Relaxed structures from a DFT study of interstitial H in amorphous In-Ga-Zn oxide (In:Ga:Zn = 1:3:6)

They can include metastable forms and reference structures, such as a clean host or a free molecule. Learned potentials proposed many of the starting structures, and made any amorphous part.

A periodic cell (Ga21HIn7O84Zn42, charge +1), relaxed in r2SCAN:
155
Lattice="12.4726 0 0 0 12.4726 0 0 0 12.4726" pbc="T T T"
O 5.856 5.987 0.029
O 4.204 8.794 0.028
Zn 1.889 2.149 0.102
O 2.716 5.807 0.116
O 7.071 8.559 0.103
O 11.962 5.733 0.156
Ga 2.478 9.362 0.241
O 5.669 11.459 0.248
Zn 9.59 11.921 0.361
Ga 10.075 6.297 0.477
Zn 12.097 8.775 0.499
O 8.139 0.799 0.593
O 11.722 10.71 0.611
Ga 8.857 8.965 0.676
O 3.396 0.8 0.866
O 11.107 2.469 1.124
O 7.355 3.708 1.25
In 9.043 2.588 1.469
O 4.68 3.642 1.495
Zn 3.011 4.72 1.629
Zn 6.902 12.221 1.634
Zn 12.075 0.754 1.666
O 1.568 3.324 1.709
O 8.7 7.258 1.679
In 12.088 4.355 1.816
O 10.047 4.931 1.796
Zn 6.649 7.345 1.755
O 2.008 9.777 1.967
O 9.117 10.164 2.029
Ga 4.283 1.926 2.051
Zn 2.376 11.7 2.123
O 10.389 12.453 2.168
O 11.477 8.726 2.305
Ga 10.969 10.536 2.371
Ga 6.176 4.308 2.487
O 5.838 1.154 2.559
O 5.263 8.429 2.766
O 1.029 0.356 2.861
O 0.56 6.146 2.921
O 6.494 5.955 3.146
O 6.755 11.031 3.115
Zn 9.145 6.033 3.172
O 3.632 5.285 3.432
Ga 12.081 7.61 3.529
Ga 5.256 10.087 3.507
O 8.492 1.827 3.58
O 3.673 11.071 3.565
O 3.397 1.973 3.716
In 1.206 2.23 3.706
O 11.928 3.474 3.777
Zn 4.812 6.902 3.849
Zn 2.403 9.197 3.75
Zn 8.224 9.911 3.752
Ga 6.695 1.777 4.071
Zn 2.07 6.113 4.103
In 9.726 0.119 4.192
O 6.026 3.53 4.247
O 10.992 10.904 4.181
Zn 4.034 3.683 4.514
O 8.751 4.691 4.508
O 10.735 6.726 4.455
Zn 4.014 0.233 4.585
O 0.619 8.7 4.694
Zn 9.869 3.17 4.833
O 8.015 8.372 4.847
Zn 11.797 5.099 4.924
O 3.055 7.725 4.947
O 5.812 0.833 5.413
O 5.554 9.977 5.404
O 8.481 11.329 5.393
In 7.099 5.263 5.51
Zn 12.011 10.142 5.556
O 10.287 1.464 5.653
O 1.143 1.832 5.735
O 1.022 5.679 5.744
O 5.761 6.863 5.68
Zn 9.625 7.704 5.699
Zn 6.668 11.604 5.884
Ga 6.578 8.55 6.092
Zn 1.188 7.629 6.225
Zn 1.463 0.082 6.316
O 3.462 4.046 6.265
O 3.355 12.068 6.343
O 10.95 4.065 6.356
Zn 4.061 7.072 6.62
O 10.657 9.118 6.691
Zn 12.205 2.656 6.767
O 0.515 11.047 6.917
O 8.721 6.438 7.033
Zn 4.209 10.338 7.035
Zn 9.121 10.379 6.986
Ga 1.976 4.767 7.052
Zn 4.701 0.661 7.272
O 6.557 4.44 7.327
Zn 10.174 0.793 7.364
Zn 4.857 3.662 7.475
Zn 9.894 5.029 7.546
O 7.701 9.092 7.53
O 5 8.544 7.551
O 5.758 11.535 7.728
O 2.817 6.266 7.817
H 1.874 10.199 7.947
O 0.549 7.963 7.979
O 11.871 1.311 8.17
O 0.965 3.745 8.188
O 9.849 11.66 8.271
O 4.495 2.064 8.42
Ga 8.366 7.628 8.43
Ga 11.461 8.797 8.355
O 2.679 9.906 8.442
Zn 12.046 11.728 8.488
Zn 2.135 7.876 9.071
Zn 6.444 5.026 9.156
O 9.958 8.038 9.221
O 10.301 4.639 9.325
Ga 5.35 8.238 9.313
In 1.005 1.967 9.494
O 6.878 7.042 9.502
Ga 6.039 11.568 9.54
O 1.137 12.343 9.624
O 4.596 4.412 9.726
Zn 12.229 4.697 9.68
O 11.753 10.074 9.734
Zn 3.073 5.504 9.765
Zn 2.747 11.258 9.915
O 7.444 0.123 10.043
O 1.219 5.947 10.147
O 3.858 7.43 10.074
Zn 9.209 11.833 10.12
Ga 4.354 2.592 10.158
O 5.872 9.789 10.209
O 4.407 12.212 10.25
O 7.28 3.891 10.454
Ga 9.098 4.255 10.657
Zn 10.22 9.26 10.725
O 2.652 2.375 10.79
O 12.277 3.082 10.772
O 10.659 0.205 11.182
Zn 7.559 1.608 11.305
In 0.146 11.577 11.409
O 5.488 1.986 11.546
Zn 7.308 6.8 11.521
O 9.372 2.679 11.563
O 8.951 5.841 11.568
Ga 11.174 1.968 11.717
O 8.997 10.409 11.666
O 2.151 10.874 11.741
Ga 4.619 0.321 11.989
Ga 1.08 6.346 11.953
Zn 4.222 6.891 12.053
O 1.179 8.192 12.062
Ga 5.722 9.742 12.093
Zn 6.202 4.046 12.162
O 10.343 8.104 12.308
O 0.394 0.972 12.359

A periodic cell (Ga21HIn7O84Zn42, charge +1), relaxed in HSE06:
155
Lattice="12.4726 0 0 0 12.4726 0 0 0 12.4726" pbc="T T T"
O 5.878 6.004 0.033
O 4.201 8.807 0.009
Zn 1.889 2.137 0.088
O 11.991 5.71 0.135
O 2.734 5.812 0.114
O 7.077 8.576 0.086
Ga 2.479 9.367 0.237
O 5.656 11.456 0.226
Zn 9.603 11.889 0.365
Ga 10.108 6.307 0.481
Zn 12.115 8.802 0.547
O 8.124 0.75 0.576
O 11.716 10.739 0.635
Ga 8.858 8.962 0.691
O 3.409 0.815 0.847
O 11.056 2.49 1.113
O 7.391 3.687 1.271
In 9.008 2.472 1.481
O 4.704 3.637 1.498
Zn 3.024 4.708 1.619
Zn 6.868 12.194 1.627
Zn 12.049 0.773 1.666
O 1.568 3.326 1.692
Zn 6.641 7.334 1.747
O 8.672 7.282 1.684
In 12.093 4.358 1.809
O 10.111 5.025 1.833
Ga 4.287 1.927 2.042
O 2.011 9.773 1.961
O 9.126 10.172 2.033
Zn 2.355 11.692 2.139
O 10.363 0.01 2.19
O 11.487 8.759 2.347
Ga 10.964 10.56 2.395
Ga 6.197 4.29 2.494
O 5.834 1.147 2.553
O 1.025 0.381 2.838
O 5.248 8.414 2.755
O 0.554 6.163 2.926
O 6.483 5.937 3.146
O 6.735 11.003 3.106
Zn 9.15 6.06 3.183
O 3.618 5.267 3.431
Ga 12.075 7.612 3.544
Ga 5.243 10.062 3.505
O 8.476 1.805 3.573
O 3.669 11.057 3.566
O 3.398 1.969 3.703
In 1.217 2.233 3.694
Zn 8.213 9.907 3.749
O 11.965 3.474 3.756
Zn 4.809 6.885 3.84
Zn 2.387 9.19 3.751
Ga 6.686 1.763 4.064
Zn 2.067 6.116 4.098
In 9.728 0.127 4.219
O 6.028 3.513 4.245
O 11.037 10.963 4.191
Zn 4.037 3.679 4.515
O 8.732 4.707 4.518
O 10.742 6.734 4.478
Zn 4.018 0.224 4.575
O 0.62 8.691 4.714
O 8.02 8.366 4.845
Zn 9.826 3.184 4.874
Zn 11.803 5.089 4.9
O 3.061 7.714 4.923
O 5.817 0.815 5.399
O 5.555 9.959 5.397
O 8.482 11.317 5.377
In 7.084 5.259 5.509
Zn 12.014 10.14 5.567
O 10.197 1.477 5.685
O 1.128 1.822 5.711
O 1.025 5.663 5.741
O 5.767 6.859 5.677
Zn 9.621 7.704 5.72
Zn 6.665 11.584 5.867
Ga 6.585 8.54 6.082
Zn 1.155 7.596 6.238
Zn 1.472 0.082 6.315
O 3.461 4.023 6.272
O 10.955 4.068 6.347
O 3.361 12.075 6.337
Zn 4.054 7.095 6.599
O 10.656 9.129 6.7
Zn 12.221 2.665 6.765
O 0.518 11.056 6.926
Ga 1.984 4.763 7.047
Zn 4.215 10.341 7.04
Zn 9.121 10.389 6.989
O 8.735 6.44 7.052
Zn 4.721 0.657 7.253
O 6.557 4.445 7.316
Zn 10.155 0.838 7.415
Zn 4.855 3.662 7.492
O 5.001 8.541 7.549
O 7.704 9.085 7.517
Zn 9.912 5.03 7.554
O 5.763 11.526 7.721
O 2.807 6.277 7.795
H 1.873 10.208 7.942
O 0.533 7.966 7.988
O 11.873 1.325 8.165
O 0.978 3.744 8.189
O 9.851 11.669 8.271
O 4.568 2.042 8.425
Ga 8.369 7.635 8.431
Ga 11.454 8.808 8.363
O 2.672 9.915 8.439
Zn 12.041 11.734 8.49
Zn 6.446 5.038 9.142
Zn 2.13 7.88 9.065
O 9.956 8.044 9.222
O 10.302 4.651 9.337
Ga 5.355 8.237 9.305
In 0.989 1.974 9.498
O 6.884 7.053 9.501
Ga 6.029 11.564 9.53
O 1.114 12.361 9.642
O 4.583 4.402 9.675
Zn 12.234 4.704 9.703
Zn 3.08 5.521 9.744
O 11.748 10.076 9.741
Zn 2.722 11.268 9.918
O 7.443 0.1 10.029
Ga 4.356 2.59 10.144
O 3.869 7.426 10.064
Zn 9.209 11.802 10.124
O 1.229 5.959 10.15
O 5.867 9.788 10.197
O 4.399 12.197 10.247
O 7.282 3.942 10.46
Ga 9.102 4.261 10.667
Zn 10.248 9.226 10.747
O 2.652 2.369 10.766
O 12.257 3.069 10.763
O 10.653 0.201 11.19
Zn 7.559 1.58 11.286
In 0.133 11.595 11.422
O 5.494 1.983 11.524
O 9.346 2.656 11.529
Zn 7.335 6.812 11.521
O 8.976 5.841 11.588
Ga 11.149 1.97 11.712
O 9.017 10.386 11.662
O 2.116 10.865 11.735
Ga 4.624 0.329 11.973
Ga 1.099 6.35 11.957
Zn 4.235 6.898 12.055
O 1.177 8.189 12.095
Ga 5.724 9.742 12.077
Zn 6.251 4.067 12.178
O 10.367 8.107 12.349
O 0.37 0.987 12.363

A periodic cell (Ga21In7O84Zn42), relaxed in r2SCAN:
154
Lattice="12.4726 0 0 0 12.4726 0 0 0 12.4726" pbc="T T T"
O 5.851 6.002 0.03
Zn 1.855 2.165 0.106
O 7.035 8.564 0.075
O 2.686 5.837 0.159
O 11.936 5.761 0.167
Ga 2.444 9.375 0.23
O 5.63 11.474 0.248
Zn 9.541 11.934 0.317
Zn 12.046 8.751 0.432
Ga 10.024 6.298 0.477
O 8.104 0.82 0.562
Ga 8.815 8.959 0.628
O 11.685 10.685 0.562
O 3.356 0.814 0.882
O 11.107 2.474 1.142
O 7.324 3.687 1.249
In 9.032 2.599 1.449
O 4.653 3.654 1.514
Zn 6.88 12.237 1.616
Zn 12.055 0.753 1.675
O 1.542 3.335 1.718
Zn 2.989 4.734 1.654
Zn 6.612 7.309 1.687
O 8.682 7.266 1.662
In 12.06 4.379 1.825
O 10.013 4.925 1.796
O 1.977 9.772 1.96
O 9.063 10.166 1.967
Ga 4.256 1.938 2.059
Zn 2.345 11.702 2.105
O 10.364 12.443 2.126
O 11.444 8.697 2.246
Ga 10.912 10.508 2.301
Ga 6.165 4.298 2.498
O 5.804 1.149 2.56
O 5.228 8.416 2.743
O 1.003 0.359 2.882
O 0.551 6.155 2.914
O 6.507 5.954 3.112
O 6.738 11.026 3.082
Zn 9.08 6.028 3.162
O 3.62 5.298 3.451
Ga 12.051 7.614 3.502
Ga 5.245 10.076 3.49
O 3.658 11.068 3.537
O 8.457 1.804 3.565
O 3.374 1.981 3.725
In 1.182 2.252 3.703
Zn 2.39 9.194 3.739
Zn 8.21 9.913 3.729
O 11.9 3.498 3.785
Zn 4.838 6.888 3.846
Ga 6.666 1.766 4.073
Zn 2.055 6.135 4.109
O 10.843 10.814 4.115
In 9.683 0.102 4.152
O 6.009 3.523 4.249
O 10.699 6.734 4.427
Zn 4.024 3.685 4.531
O 8.729 4.655 4.486
Zn 3.993 0.216 4.569
O 0.588 8.707 4.66
Zn 9.892 3.163 4.806
O 7.968 8.377 4.817
Zn 11.762 5.129 4.94
O 3.021 7.744 4.973
O 5.767 0.827 5.411
O 5.531 9.981 5.381
O 8.434 11.359 5.393
Zn 11.943 10.134 5.479
O 10.342 1.442 5.581
In 7.128 5.241 5.568
O 1.177 1.916 5.74
O 0.993 5.7 5.739
O 5.758 6.821 5.663
Zn 9.578 7.717 5.675
Zn 6.626 11.595 5.909
Ga 6.543 8.547 6.103
Zn 1.224 7.678 6.218
Zn 1.425 0.124 6.267
O 3.48 4.13 6.272
O 3.298 12.038 6.325
O 10.924 4.069 6.363
Zn 4.072 7.021 6.634
O 10.623 9.124 6.644
Zn 12.21 2.69 6.778
O 0.306 11.21 6.764
Ga 1.955 4.792 7.041
O 8.699 6.425 6.982
Zn 4.118 10.323 7.016
Zn 9.094 10.385 6.97
Zn 4.635 0.65 7.265
Zn 10.234 0.753 7.289
O 6.581 4.34 7.339
Zn 4.839 3.663 7.506
O 5.022 8.516 7.481
O 7.713 9.083 7.492
Zn 9.866 5.038 7.556
O 5.701 11.543 7.731
O 2.765 6.299 7.815
O 0.516 8.007 7.946
O 11.87 1.341 8.171
O 0.958 3.766 8.191
O 9.819 11.676 8.246
Ga 11.417 8.819 8.308
O 4.356 2.057 8.396
Ga 8.305 7.601 8.426
Zn 12.063 11.714 8.467
O 3.113 9.706 8.796
Zn 6.47 5.024 9.156
Zn 1.974 7.881 9.167
O 9.937 8.04 9.167
O 10.277 4.644 9.332
Ga 4.681 8.703 9.276
In 1.002 1.966 9.484
O 6.994 6.879 9.49
Ga 5.993 11.627 9.544
O 1.135 12.331 9.608
O 4.585 4.391 9.688
Zn 12.206 4.694 9.682
Zn 3.067 5.51 9.712
O 11.726 10.084 9.706
Zn 2.722 11.222 9.914
O 7.413 0.17 10.027
O 1.187 5.95 10.148
O 3.747 7.371 10.14
Zn 9.18 11.872 10.083
Ga 4.316 2.579 10.15
O 5.825 9.843 10.202
O 4.363 12.281 10.252
O 7.266 3.785 10.457
Ga 9.07 4.255 10.663
Zn 10.161 9.268 10.664
O 2.616 2.401 10.801
O 12.278 3.083 10.776
O 10.64 0.219 11.165
Zn 7.517 1.675 11.27
Zn 7.255 6.835 11.412
In 0.117 11.584 11.389
O 5.432 2.008 11.561
O 9.39 2.698 11.587
O 8.881 5.798 11.614
O 8.956 10.426 11.613
Ga 11.171 1.975 11.722
O 2.124 10.922 11.783
Ga 4.576 0.337 12
Ga 1.064 6.35 11.957
Zn 4.21 6.889 12.05
O 1.155 8.208 12.007
Ga 5.7 9.759 12.082
Zn 6.194 4.07 12.157
O 10.288 8.097 12.248
O 0.372 0.969 12.365
O 4.172 8.816 12.465

A periodic cell (Ga21HIn7O84Zn42, charge -1), relaxed in r2SCAN:
155
Lattice="12.4726 0 0 0 12.4726 0 0 0 12.4726" pbc="T T T"
O 10.339 8.097 0.008
O 5.953 6.031 0.115
Zn 1.901 2.098 0.187
O 2.773 5.795 0.151
O 5.611 11.46 0.242
Ga 10.348 6.262 0.275
Ga 2.523 9.377 0.408
Zn 9.624 11.85 0.366
O 8.085 0.663 0.488
Zn 12.125 8.914 0.561
Ga 8.769 9.041 0.659
O 11.694 10.866 0.733
O 3.486 0.934 0.887
O 10.953 2.678 0.986
O 7.57 3.677 1.403
O 4.836 3.692 1.528
In 9.001 2.191 1.627
Zn 6.876 12.14 1.623
Zn 11.973 0.861 1.682
O 1.514 3.387 1.734
Zn 3.078 4.695 1.657
Zn 6.394 7.422 1.668
In 12.028 4.402 1.834
O 10.232 5.504 1.902
O 9.179 10.376 1.908
Ga 4.424 1.976 2.089
O 8.324 7.845 2.108
O 1.951 9.719 2.123
Zn 2.283 11.729 2.07
O 10.201 0.403 2.282
O 11.524 8.731 2.376
Ga 10.975 10.501 2.424
O 6.007 1.208 2.585
Ga 6.345 4.338 2.588
O 5.043 8.49 2.716
O 1.002 0.512 2.823
O 0.54 6.137 2.903
O 6.755 10.867 3
O 6.34 6.047 3.111
Zn 9.02 6.345 3.137
Zn 8.043 9.482 3.368
Ga 5.138 10.157 3.43
O 3.722 11.336 3.42
O 3.517 5.197 3.476
Ga 12.043 7.544 3.595
O 3.417 2.064 3.67
In 1.216 2.382 3.682
O 11.674 3.438 3.733
Zn 4.725 6.907 3.844
Zn 2.27 8.966 3.8
O 8.52 1.902 3.891
O 11.14 11.029 4.12
Ga 6.68 1.815 4.203
Zn 1.976 6.041 4.192
O 6.063 3.568 4.308
O 8.558 4.883 4.316
In 9.797 0.147 4.387
O 10.658 6.756 4.51
Zn 3.883 0.359 4.597
Zn 9.662 3.335 4.635
Zn 4.099 3.707 4.569
O 3.099 7.591 4.801
Zn 11.595 5.067 4.912
O 7.944 8.445 4.939
O 0.581 8.497 4.88
O 5.49 10.063 5.328
O 5.711 0.882 5.446
Zn 12.076 10.104 5.486
O 8.406 11.554 5.51
In 7.122 5.447 5.623
O 0.812 5.507 5.735
O 5.702 6.961 5.744
Zn 9.595 7.797 5.733
O 1.194 2.615 5.757
Zn 6.591 11.669 5.897
O 10.678 1.05 5.975
Ga 6.476 8.648 6.146
O 3.59 3.948 6.349
O 10.566 4.018 6.265
O 3.146 0.057 6.37
H 2.604 9.857 6.355
Zn 11.784 2.561 6.508
O 10.586 9.262 6.538
Zn 3.948 7.16 6.614
Zn 1.046 7.341 6.588
Zn 1.369 0.644 6.675
Zn 4.096 10.436 6.721
Ga 1.863 4.35 6.811
O 0.359 11.33 6.802
Zn 9.011 10.435 6.897
O 8.688 6.551 7.013
Zn 4.615 0.837 7.302
O 6.676 4.535 7.404
O 2.52 6.286 7.46
O 4.783 8.687 7.524
O 7.601 9.21 7.549
Zn 11.266 12.424 7.508
Zn 4.971 3.733 7.6
Zn 9.697 5.047 7.591
Zn 1.631 10.179 7.704
O 5.52 11.568 7.66
O 0.038 1.427 7.904
O 0.416 8.559 7.97
Ga 11.211 9.389 8.34
Ga 8.292 7.742 8.448
O 10.172 11.104 8.434
O 1.338 3.972 8.537
O 4.944 2.082 8.586
O 9.938 8.22 9.123
Zn 6.303 5.263 9.218
O 10.274 4.75 9.328
Zn 2.825 5.681 9.31
Ga 4.35 8.731 9.305
O 2.651 9.65 9.352
Ga 5.94 11.599 9.453
In 1.164 2.014 9.569
O 4.444 4.509 9.564
O 7.084 6.994 9.563
Zn 12.237 4.755 9.686
O 1.248 12.369 9.758
Zn 1.075 8.385 9.906
O 7.47 12.464 9.932
O 1.019 6.314 10.114
O 3.942 7.157 10.058
O 5.614 9.862 10.135
Zn 9.232 11.691 10.077
Ga 4.431 2.749 10.213
O 12.023 9.76 10.2
Zn 2.772 11.362 10.324
O 4.418 12.342 10.297
O 7.176 4.068 10.501
O 12.204 3.062 10.642
Ga 9.012 4.28 10.604
Zn 10.264 9.071 10.797
O 2.765 2.394 10.913
O 10.608 0.19 11.179
Zn 7.589 1.528 11.17
O 9.287 2.595 11.285
In 0.079 11.635 11.356
Zn 7.327 6.842 11.455
Ga 11.088 2.015 11.638
O 5.612 2.063 11.575
O 9.054 10.327 11.621
O 8.987 5.809 11.657
Zn 4.305 6.772 11.902
Ga 4.699 0.444 12.015
Ga 1.192 6.34 11.963
Ga 5.654 9.765 12.001
O 1.196 8.234 12.123
O 2.114 11.039 12.195
Zn 6.374 4.058 12.313
O 0.305 1.054 12.382
O 4.16 8.759 12.402
O 12.084 5.585 12.468
O 7.032 8.623 12.464

A periodic cell (Ga21HIn7O84Zn42, charge -1), relaxed in HSE06:
155
Lattice="12.4726 0 0 0 12.4726 0 0 0 12.4726" pbc="T T T"
O 12.089 5.591 0.014
O 10.341 8.093 0.011
O 5.955 6.039 0.106
Zn 1.897 2.084 0.177
O 2.769 5.808 0.163
O 5.618 11.469 0.222
Ga 10.353 6.262 0.282
Ga 2.517 9.389 0.404
Zn 9.621 11.844 0.362
O 8.092 0.669 0.492
Zn 12.118 8.927 0.563
Ga 8.77 9.04 0.651
O 11.691 10.878 0.745
O 3.498 0.945 0.873
O 10.927 2.681 0.983
O 7.566 3.658 1.419
O 4.834 3.686 1.533
In 8.997 2.179 1.64
Zn 6.862 12.145 1.617
Zn 11.959 0.849 1.686
O 1.504 3.382 1.735
Zn 3.073 4.686 1.654
Zn 6.398 7.418 1.662
In 12.018 4.393 1.832
O 10.236 5.506 1.905
O 9.181 10.37 1.897
Ga 4.426 1.972 2.086
O 8.325 7.843 2.096
O 1.97 9.726 2.126
Zn 2.268 11.716 2.14
O 10.188 0.411 2.304
O 11.537 8.737 2.382
Ga 10.965 10.495 2.427
O 6.001 1.204 2.592
Ga 6.335 4.33 2.59
O 5.058 8.492 2.726
O 0.989 0.516 2.834
O 0.526 6.126 2.92
O 6.757 10.861 2.99
O 6.341 6.038 3.096
Zn 9.013 6.334 3.137
Zn 8.037 9.469 3.351
Ga 5.149 10.155 3.436
O 3.734 11.329 3.445
O 3.513 5.197 3.47
Ga 12.036 7.539 3.594
O 3.415 2.057 3.661
In 1.216 2.384 3.667
O 11.682 3.435 3.722
Zn 4.731 6.902 3.838
Zn 2.259 8.972 3.813
O 8.515 1.903 3.898
O 11.128 11.03 4.116
Ga 6.678 1.819 4.201
Zn 1.976 6.042 4.19
O 6.054 3.561 4.302
O 8.545 4.891 4.345
In 9.797 0.147 4.398
O 10.659 6.753 4.51
Zn 3.899 0.368 4.608
Zn 4.09 3.704 4.559
Zn 9.642 3.336 4.656
O 3.1 7.588 4.793
Zn 11.61 5.061 4.896
O 7.956 8.445 4.934
O 0.576 8.495 4.874
O 5.511 10.061 5.329
O 5.725 0.883 5.447
Zn 12.061 10.102 5.483
O 8.418 11.562 5.524
In 7.123 5.451 5.647
O 1.2 2.583 5.725
O 0.816 5.509 5.74
O 5.713 6.96 5.744
Zn 9.595 7.786 5.738
Zn 6.603 11.672 5.904
O 10.663 1.052 5.978
Ga 6.491 8.643 6.132
O 3.576 3.962 6.336
O 10.584 4.014 6.256
H 2.604 9.834 6.34
O 3.161 0.035 6.378
Zn 11.803 2.546 6.481
O 10.586 9.254 6.544
Zn 1.378 0.643 6.644
Zn 3.944 7.185 6.601
Zn 1.039 7.345 6.588
Zn 4.11 10.437 6.713
Ga 1.872 4.388 6.829
O 0.362 11.332 6.785
Zn 9.016 10.425 6.902
O 8.695 6.537 7.021
Zn 4.639 0.818 7.306
O 6.658 4.524 7.396
O 2.523 6.293 7.462
O 4.779 8.692 7.526
O 7.606 9.188 7.539
Zn 11.281 12.429 7.506
Zn 4.942 3.742 7.602
Zn 9.722 5.034 7.585
Zn 1.62 10.171 7.689
O 5.544 11.567 7.669
O 0.058 1.426 7.892
O 0.406 8.56 7.973
Ga 11.206 9.388 8.343
Ga 8.297 7.731 8.446
O 10.181 11.103 8.431
O 1.316 3.97 8.524
O 4.886 2.093 8.576
O 9.932 8.226 9.121
Zn 6.32 5.245 9.215
O 10.279 4.767 9.332
Zn 2.837 5.713 9.32
Ga 4.342 8.746 9.3
O 2.65 9.663 9.336
Ga 5.942 11.598 9.463
In 1.149 2.019 9.562
O 4.444 4.516 9.563
O 7.102 6.977 9.56
Zn 12.243 4.752 9.691
O 1.228 12.391 9.781
Zn 1.071 8.396 9.911
O 7.471 12.462 9.932
O 1.025 6.318 10.13
O 3.942 7.183 10.071
O 5.607 9.865 10.139
Zn 9.239 11.693 10.074
Ga 4.415 2.757 10.208
O 12.021 9.763 10.204
Zn 2.757 11.375 10.314
O 4.416 12.337 10.295
O 7.194 4.07 10.509
O 12.201 3.053 10.642
Ga 9.026 4.283 10.605
Zn 10.27 9.064 10.798
O 2.749 2.403 10.898
O 10.61 0.188 11.187
Zn 7.595 1.532 11.164
O 9.297 2.591 11.253
In 0.074 11.643 11.365
Zn 7.337 6.839 11.452
Ga 11.084 2.013 11.641
O 5.604 2.068 11.556
O 9.061 10.322 11.614
O 8.999 5.801 11.667
Zn 4.298 6.789 11.916
Ga 4.702 0.452 12.003
Ga 1.191 6.349 11.975
Ga 5.655 9.768 12
O 1.193 8.236 12.139
O 2.09 11.024 12.166
Zn 6.393 4.07 12.318
O 0.289 1.056 12.396
O 4.16 8.777 12.42
O 7.037 8.63 12.454

A periodic cell (Ga21In7O84Zn42), relaxed in r2SCAN:
154
Lattice="12.4726 0 0 0 12.4726 0 0 0 12.4726" pbc="T T T"
O 10.403 8.096 0.006
Zn 1.904 2.086 0.142
O 2.796 5.832 0.13
O 5.981 6.026 0.161
O 5.678 11.479 0.189
Ga 10.35 6.262 0.307
Zn 9.582 11.86 0.339
Ga 2.522 9.32 0.368
O 8.088 0.712 0.486
Ga 8.809 9.012 0.634
Zn 12.18 8.904 0.68
O 3.54 0.959 0.798
O 11.712 10.863 0.755
O 10.988 2.649 0.978
O 7.567 3.676 1.405
O 4.845 3.686 1.506
Zn 11.966 0.83 1.624
Zn 3.091 4.696 1.612
Zn 6.909 12.132 1.612
In 9.028 2.224 1.652
O 1.572 3.367 1.659
Zn 6.467 7.365 1.69
In 12.075 4.391 1.821
O 10.245 5.448 1.91
O 9.174 10.375 1.876
Zn 2.241 11.633 1.92
Ga 4.426 1.965 2.05
O 8.381 7.775 2.069
O 1.855 9.587 2.055
O 10.194 0.39 2.266
O 11.445 8.756 2.44
Ga 10.959 10.549 2.439
O 5.991 1.17 2.558
Ga 6.322 4.319 2.578
O 1.028 0.433 2.691
O 5.094 8.415 2.705
O 0.588 6.203 2.829
O 6.746 10.826 2.959
O 6.43 6 3.218
Zn 9.028 6.227 3.176
Zn 8.069 9.451 3.289
O 3.54 5.221 3.427
Ga 5.14 10.098 3.386
O 3.65 11.19 3.363
O 3.443 2.001 3.644
In 1.242 2.287 3.575
Ga 12.056 7.543 3.592
O 11.877 3.446 3.709
Zn 2.287 8.959 3.741
Zn 4.733 6.869 3.844
O 8.476 1.879 3.903
O 11.187 11.102 4.13
Ga 6.636 1.794 4.173
Zn 1.988 6.053 4.154
O 6.008 3.538 4.296
In 9.789 0.162 4.364
Zn 3.853 0.25 4.508
Zn 4.022 3.68 4.526
O 8.64 4.777 4.467
O 10.694 6.702 4.493
O 3.112 7.625 4.795
O 8.01 8.387 4.84
Zn 11.618 5.009 4.872
O 0.601 8.535 4.863
Zn 9.579 3.141 5.009
O 5.506 10.03 5.295
O 5.648 0.83 5.395
O 8.423 11.51 5.448
Zn 12.053 10.08 5.478
O 1.252 2.178 5.616
In 7.067 5.384 5.597
O 0.819 5.628 5.717
Zn 9.612 7.703 5.71
O 5.697 6.983 5.814
Zn 6.616 11.655 5.831
O 10.521 1.269 5.936
Ga 6.564 8.626 5.975
O 3.494 4.22 6.238
O 10.735 4.022 6.34
O 3.198 12.178 6.322
Zn 1.372 0.459 6.488
Zn 12.006 2.581 6.494
O 10.541 9.22 6.486
Zn 3.915 7.226 6.596
Zn 1.007 7.498 6.577
Zn 4.144 10.538 6.736
O 0.307 11.293 6.809
Ga 1.895 4.72 6.945
Zn 8.965 10.388 6.857
O 8.67 6.51 7.008
Zn 4.65 0.785 7.224
Zn 11.142 0.038 7.402
O 6.543 4.451 7.354
Zn 4.791 3.773 7.539
O 4.394 8.862 7.528
O 7.533 9.158 7.479
Zn 9.807 5.096 7.58
O 2.482 6.443 7.581
O 5.672 11.645 7.649
O 0.051 1.313 7.868
O 0.375 8.635 8.001
Ga 11.132 9.375 8.28
O 10.135 11.123 8.348
O 4.283 2.13 8.396
O 1.153 3.939 8.393
Ga 8.25 7.716 8.418
Zn 1.17 10.665 8.412
O 9.874 8.258 9.11
Zn 6.321 5.215 9.161
O 10.294 4.84 9.349
Ga 4.218 8.827 9.343
Zn 2.912 5.797 9.429
In 1.162 1.98 9.463
O 4.431 4.516 9.548
O 7.077 6.949 9.543
O 2.547 9.707 9.542
Ga 5.995 11.605 9.452
Zn 12.24 4.736 9.669
O 1.271 12.227 9.718
O 7.504 0.021 9.942
Zn 1.021 8.332 9.895
Zn 9.254 11.678 10.047
Ga 4.337 2.736 10.141
O 1.061 6.281 10.12
O 4.052 7.212 10.095
O 12.013 9.834 10.148
O 5.595 9.884 10.11
O 4.467 12.395 10.263
O 7.21 4.081 10.476
Zn 2.861 11.418 10.514
O 12.214 3.018 10.573
Ga 9.039 4.327 10.604
Zn 10.305 9.054 10.797
O 2.687 2.379 10.85
O 10.596 0.188 11.168
Zn 7.649 1.573 11.15
O 9.322 2.636 11.269
O 5.614 2.122 11.45
Zn 7.321 6.84 11.436
In 0.043 11.617 11.383
Ga 11.102 2.017 11.61
O 9.078 10.319 11.597
O 8.984 5.83 11.686
Ga 4.807 0.491 11.984
Ga 1.184 6.331 11.978
Zn 4.354 6.812 11.953
Ga 5.702 9.77 11.979
O 1.163 8.231 12.08
O 0.314 1.034 12.318
Zn 6.398 4.055 12.283
O 2.119 11.057 12.301
O 7.062 8.617 12.443
O 4.191 8.793 12.406
O 12.081 5.563 12.458
